Relaxed structures: P-3m1 Nd2O2Se(01-11) on Fd-3m Si(100)

4 cells of Nd2O2Se(01-11) on 8 of Si(100), with [11-2-3] along [011]; the film is strained by −0.7% and −4.9% in the plane and +1.9% along its normal. The learned potential PET-MAD placed the film on the substrate, for up to three pairs of terminations. DFT then relaxed up to 6 Å on each side of the interface, with the rest of the substrate held and the rest of the film rigid, and the same atoms of each slab alone.

The interface (16 H, 48 Nd, 48 O, 24 Se and 136 Si atoms), relaxed in r2SCAN+rVV10:
272
Lattice="-7.6806 0 0 -3.8403 -15.3612 0 0 0 56" pbc="T T F"
H -9.598 -13.702 6.725
H -5.758 -13.702 6.725
H -9.598 -9.861 6.725
H -5.758 -9.861 6.725
H -5.758 -6.021 6.725
H -1.918 -6.021 6.725
H -5.758 -2.181 6.725
H -1.918 -2.181 6.725
H -9.606 -11.671 7.875
H -5.766 -11.671 7.875
H -9.606 -7.83 7.875
H -5.766 -7.83 7.875
H -5.766 -3.99 7.875
H -1.926 -3.99 7.875
H -5.766 -0.15 7.875
H -1.926 -0.15 7.875
Si -9.601 -13.138 8.099
Si -5.761 -13.138 8.099
Si -9.601 -9.298 8.099
Si -5.761 -9.298 8.099
Si -5.761 -5.457 8.099
Si -1.92 -5.457 8.099
Si -5.761 -1.617 8.099
Si -1.92 -1.617 8.099
Si -7.682 -13.466 9.39
Si -3.842 -13.466 9.39
Si -7.682 -9.625 9.39
Si -3.842 -9.625 9.39
Si -7.682 -5.785 9.39
Si -3.842 -5.785 9.39
Si -7.682 -1.945 9.39
Si -3.842 -1.945 9.39
Si -7.68 -11.543 10.747
Si -3.84 -11.543 10.747
Si -7.68 -7.703 10.747
Si -3.84 -7.703 10.747
Si -7.68 -3.863 10.747
Si -3.84 -3.863 10.747
Si -7.68 -0.022 10.747
Si -3.84 -0.022 10.747
Si -9.601 -15.359 12.103
Si -5.761 -15.359 12.103
Si -9.601 -11.519 12.103
Si -5.761 -11.519 12.103
Si -5.761 -7.679 12.103
Si -1.921 -7.679 12.103
Si -5.761 -3.838 12.103
Si -1.921 -3.838 12.103
Si -9.601 -13.441 13.457
Si -5.76 -13.441 13.457
Si -9.601 -9.601 13.457
Si -5.76 -9.601 13.457
Si -5.76 -5.76 13.457
Si -1.92 -5.76 13.457
Si -5.76 -1.92 13.457
Si -1.92 -1.92 13.457
Si -7.681 -13.441 14.815
Si -3.84 -13.441 14.815
Si -7.681 -9.601 14.815
Si -3.84 -9.601 14.815
Si -7.681 -5.76 14.815
Si -3.84 -5.76 14.815
Si -7.681 -1.92 14.815
Si -3.84 -1.92 14.815
Si -7.681 -11.521 16.173
Si -3.84 -11.521 16.173
Si -7.681 -7.681 16.173
Si -3.84 -7.681 16.173
Si -7.681 -3.84 16.173
Si -3.84 -3.84 16.173
Si -3.84 0 16.173
Si 0 0 16.173
Si -9.601 -11.521 17.531
Si -5.76 -11.521 17.531
Si -5.76 -7.681 17.531
Si -1.92 -7.681 17.531
Si -5.76 -3.84 17.531
Si -1.92 -3.84 17.531
Si -5.76 0 17.531
Si -1.92 0 17.531
Si -9.601 -13.441 18.888
Si -5.76 -13.441 18.888
Si -9.601 -9.601 18.888
Si -5.76 -9.601 18.888
Si -5.76 -5.76 18.888
Si -1.92 -5.76 18.888
Si -5.76 -1.92 18.888
Si -1.92 -1.92 18.888
Si -7.681 -13.441 20.246
Si -3.84 -13.441 20.246
Si -7.681 -9.601 20.246
Si -3.84 -9.601 20.246
Si -7.681 -5.76 20.246
Si -3.84 -5.76 20.246
Si -7.681 -1.92 20.246
Si -3.84 -1.92 20.246
Si -7.681 -11.521 21.604
Si -3.84 -11.521 21.604
Si -7.681 -7.681 21.604
Si -3.84 -7.681 21.604
Si -7.681 -3.84 21.604
Si -3.84 -3.84 21.604
Si -3.84 0 21.604
Si 0 0 21.604
Si -9.601 -11.521 22.962
Si -5.76 -11.521 22.962
Si -5.76 -7.681 22.962
Si -1.92 -7.681 22.962
Si -5.76 -3.84 22.962
Si -1.92 -3.84 22.962
Si -5.76 0 22.962
Si -1.92 0 22.962
Si -9.601 -13.441 24.319
Si -5.76 -13.441 24.319
Si -9.601 -9.601 24.319
Si -5.76 -9.601 24.319
Si -5.76 -5.76 24.319
Si -1.92 -5.76 24.319
Si -5.76 -1.92 24.319
Si -1.92 -1.92 24.319
Si -3.853 -13.441 25.638
Si -7.689 -1.929 25.625
Si -7.676 -13.458 25.744
Si -7.649 -9.668 25.699
Si -3.848 -9.529 25.693
Si -7.662 -5.848 25.666
Si -3.862 -5.695 25.678
Si -3.846 -1.902 25.737
Si -7.729 -3.877 26.902
Si -3.803 -11.507 26.953
Si -0.048 -0.015 26.961
Si -7.597 -11.546 27.148
Si -7.542 -7.771 27.067
Si -3.797 -7.562 27.062
Si -3.902 -3.823 27.118
Si -3.94 -0.006 27.162
Si -9.491 -7.625 28.312
Si -5.766 -15.336 28.412
Si -9.616 -11.534 28.351
Si -1.89 -3.911 28.35
Si -5.926 -3.759 28.381
Si -5.596 -11.488 28.508
Si -5.957 -0.044 28.471
Si -5.635 -7.694 28.589
Si -6.577 -5.68 29.546
Si -1.397 -1.963 29.543
Si -4.882 -13.474 29.599
Si -4.56 -9.626 29.63
Si -9.881 -9.542 29.55
Si -10.197 -13.412 29.654
Si -8.955 -5.772 29.655
Si -6.673 -1.961 29.695
O -2.071 -2.024 31.147
O -5.232 -13.569 31.287
O -4.544 -9.775 31.343
O -3.441 -5.899 31.938
Se -6.395 -5.091 31.992
Nd -6.615 -15.247 32.226
Nd -3.664 -3.717 32.151
Nd -5.81 -11.427 32.312
Nd -4.821 -7.584 32.298
Se -8.246 -12.799 32.445
Nd -9.968 -10.316 32.442
Se -7.412 -8.939 32.389
Nd -10.817 -14.094 32.518
Nd -7.84 -2.557 32.519
Se -5.248 -1.197 32.505
Nd -9.07 -6.452 32.571
O -3.772 -11.988 33.292
O -2.859 -8.289 33.335
O -1.702 -4.143 33.295
O -0.798 -0.416 33.265
O -4.189 -3.623 34.514
O -7.007 -15.105 34.576
O -6.12 -11.264 34.62
O -5.202 -7.411 34.606
Nd -7.569 -12.956 35.403
Nd -6.653 -9.105 35.394
Nd -5.633 -5.258 35.392
Nd -4.659 -1.426 35.38
Se -10.159 -14.303 35.529
Se -9.227 -10.477 35.533
Se -8.269 -6.598 35.52
Se -7.262 -2.784 35.508
Nd -2.209 -4.115 35.626
Nd -4.132 -11.809 35.67
Nd -3.196 -7.99 35.657
Nd -1.225 -0.286 35.66
O -5.572 -13.481 36.485
O -4.642 -9.632 36.474
O -3.669 -5.781 36.468
O -2.685 -1.959 36.467
O -8.026 -12.816 37.745
O -7.066 -8.976 37.745
O -6.106 -5.135 37.745
O -5.146 -1.295 37.745
Nd -9.496 -14.508 38.552
Nd -8.536 -10.668 38.552
Nd -7.576 -6.827 38.552
Nd -6.616 -2.987 38.552
Se -3.436 -11.987 38.686
Se -2.476 -8.147 38.686
Se -1.516 -4.307 38.686
Se -0.556 -0.466 38.686
Nd -6.016 -13.31 38.82
Nd -5.055 -9.47 38.82
Nd -4.095 -5.63 38.82
Nd -3.135 -1.789 38.82
O -7.487 -15.003 39.629
O -6.527 -11.162 39.629
O -5.567 -7.322 39.629
O -4.606 -3.482 39.629
O -9.91 -14.362 40.905
O -8.95 -10.521 40.905
O -7.99 -6.681 40.905
O -7.03 -2.841 40.905
Nd -10.42 -12.214 41.711
Nd -9.46 -8.373 41.711
Nd -8.5 -4.533 41.711
Nd -7.54 -0.693 41.711
Se -5.32 -13.533 41.846
Se -4.36 -9.693 41.846
Se -3.4 -5.852 41.846
Se -2.44 -2.012 41.846
Nd -7.899 -14.856 41.98
Nd -6.939 -11.016 41.98
Nd -5.979 -7.175 41.98
Nd -5.019 -3.335 41.98
O -8.41 -12.708 42.789
O -7.45 -8.868 42.789
O -6.49 -5.028 42.789
O -5.53 -1.187 42.789
O -3.153 -12.067 44.064
O -2.193 -8.227 44.064
O -1.233 -4.387 44.064
O -0.273 -0.546 44.064
Nd -4.639 -13.723 44.892
Nd -3.679 -9.882 44.892
Nd -2.719 -6.042 44.892
Nd -1.759 -2.202 44.892
Se -7.247 -15.071 45.039
Se -6.287 -11.23 45.039
Se -5.327 -7.39 45.039
Se -4.367 -3.55 45.039
Nd -8.879 -12.588 45.226
Nd -7.919 -8.747 45.226
Nd -6.959 -4.907 45.226
Nd -5.999 -1.067 45.226
O -10.333 -14.256 46.073
O -9.373 -10.416 46.073
O -8.413 -6.575 46.073
O -7.453 -2.735 46.073
O -5.13 -13.576 47.208
O -4.169 -9.736 47.208
O -3.209 -5.896 47.208
O -2.249 -2.055 47.208
Nd -6.599 -15.242 48.016
Nd -5.639 -11.402 48.016
Nd -4.679 -7.562 48.016
Nd -3.719 -3.721 48.016
Nd -10.86 -14.096 48.483
Nd -9.9 -10.256 48.483
Nd -8.94 -6.416 48.483
Nd -7.98 -2.575 48.483
Se -8.166 -12.772 48.657
Se -7.206 -8.932 48.657
Se -6.246 -5.091 48.657
Se -5.286 -1.251 48.657
O -3.727 -11.909 49.075
O -2.767 -8.069 49.075
O -1.807 -4.229 49.075
O -0.847 -0.388 49.075

The strained slab of P-3m1 Nd2O2Se(01-11) alone (48 Nd, 48 O and 24 Se atoms), relaxed in r2SCAN+rVV10:
120
Lattice="-7.6806 0 0 -3.8403 -15.3612 0 0 0 30.72" pbc="T T F"
O -5.144 -13.646 6.701
O -4.184 -9.806 6.701
O -3.224 -5.966 6.701
O -2.264 -2.125 6.701
Se -8.358 -12.788 7.219
Se -7.398 -8.948 7.218
Se -6.437 -5.107 7.219
Se -5.477 -1.267 7.219
Nd -6.621 -15.309 7.326
Nd -5.661 -11.468 7.325
Nd -4.701 -7.628 7.325
Nd -3.74 -3.788 7.326
Nd -10.915 -14.151 7.747
Nd -9.955 -10.311 7.747
Nd -8.995 -6.471 7.747
Nd -8.034 -2.631 7.747
O -3.72 -11.985 8.533
O -2.76 -8.145 8.533
O -1.8 -4.305 8.533
O -0.84 -0.464 8.533
O -7.167 -15.142 9.649
O -6.207 -11.302 9.649
O -5.247 -7.462 9.649
O -4.287 -3.621 9.649
Nd -7.664 -12.971 10.451
Nd -6.703 -9.131 10.451
Nd -5.743 -5.29 10.451
Nd -4.783 -1.45 10.451
Se -10.261 -14.324 10.668
Se -9.301 -10.484 10.668
Se -8.341 -6.644 10.668
Se -7.38 -2.803 10.668
Nd -4.237 -11.829 10.797
Nd -3.277 -7.989 10.797
Nd -2.317 -4.149 10.797
Nd -1.357 -0.308 10.797
O -5.701 -13.494 11.57
O -4.741 -9.653 11.571
O -3.781 -5.813 11.57
O -2.821 -1.973 11.57
O -8.12 -12.846 12.852
O -7.16 -9.006 12.852
O -6.2 -5.166 12.852
O -5.24 -1.325 12.852
Nd -9.591 -14.538 13.659
Nd -8.63 -10.698 13.659
Nd -7.67 -6.858 13.659
Nd -6.71 -3.018 13.659
Se -3.53 -12.018 13.793
Se -2.57 -8.177 13.793
Se -1.61 -4.337 13.793
Se -0.65 -0.497 13.793
Nd -6.11 -13.341 13.927
Nd -5.149 -9.5 13.927
Nd -4.189 -5.66 13.927
Nd -3.229 -1.82 13.927
O -7.581 -15.033 14.737
O -6.621 -11.193 14.737
O -5.661 -7.353 14.737
O -4.701 -3.512 14.737
O -10.004 -14.392 16.012
O -9.044 -10.552 16.012
O -8.084 -6.711 16.012
O -7.124 -2.871 16.012
Nd -10.514 -12.244 16.819
Nd -9.554 -8.404 16.819
Nd -8.594 -4.563 16.819
Nd -7.634 -0.723 16.819
Se -5.414 -13.563 16.953
Se -4.454 -9.723 16.953
Se -3.494 -5.883 16.953
Se -2.534 -2.042 16.953
Nd -7.993 -14.886 17.087
Nd -7.033 -11.046 17.087
Nd -6.073 -7.206 17.087
Nd -5.113 -3.365 17.087
O -8.504 -12.739 17.896
O -7.544 -8.898 17.896
O -6.584 -5.058 17.896
O -5.624 -1.218 17.896
O -3.247 -12.098 19.171
O -2.287 -8.257 19.171
O -1.327 -4.417 19.171
O -0.367 -0.577 19.171
Nd -4.733 -13.753 20
Nd -3.773 -9.913 20
Nd -2.813 -6.072 20
Nd -1.853 -2.232 20
Se -7.341 -15.101 20.146
Se -6.381 -11.261 20.146
Se -5.421 -7.421 20.146
Se -4.461 -3.58 20.146
Nd -8.973 -12.618 20.333
Nd -8.013 -8.778 20.333
Nd -7.053 -4.937 20.333
Nd -6.093 -1.097 20.333
O -10.427 -14.286 21.18
O -9.467 -10.446 21.18
O -8.507 -6.606 21.18
O -7.547 -2.765 21.18
O -5.224 -13.607 22.315
O -4.263 -9.766 22.315
O -3.303 -5.926 22.315
O -2.343 -2.086 22.315
Nd -6.693 -15.273 23.123
Nd -5.733 -11.432 23.123
Nd -4.773 -7.592 23.123
Nd -3.813 -3.752 23.123
Nd -10.954 -14.127 23.591
Nd -9.994 -10.286 23.591
Nd -9.034 -6.446 23.591
Nd -8.074 -2.606 23.591
Se -8.26 -12.803 23.764
Se -7.3 -8.962 23.764
Se -6.34 -5.122 23.764
Se -5.38 -1.282 23.764
O -3.821 -11.94 24.182
O -2.861 -8.099 24.182
O -1.901 -4.259 24.182
O -0.941 -0.419 24.182
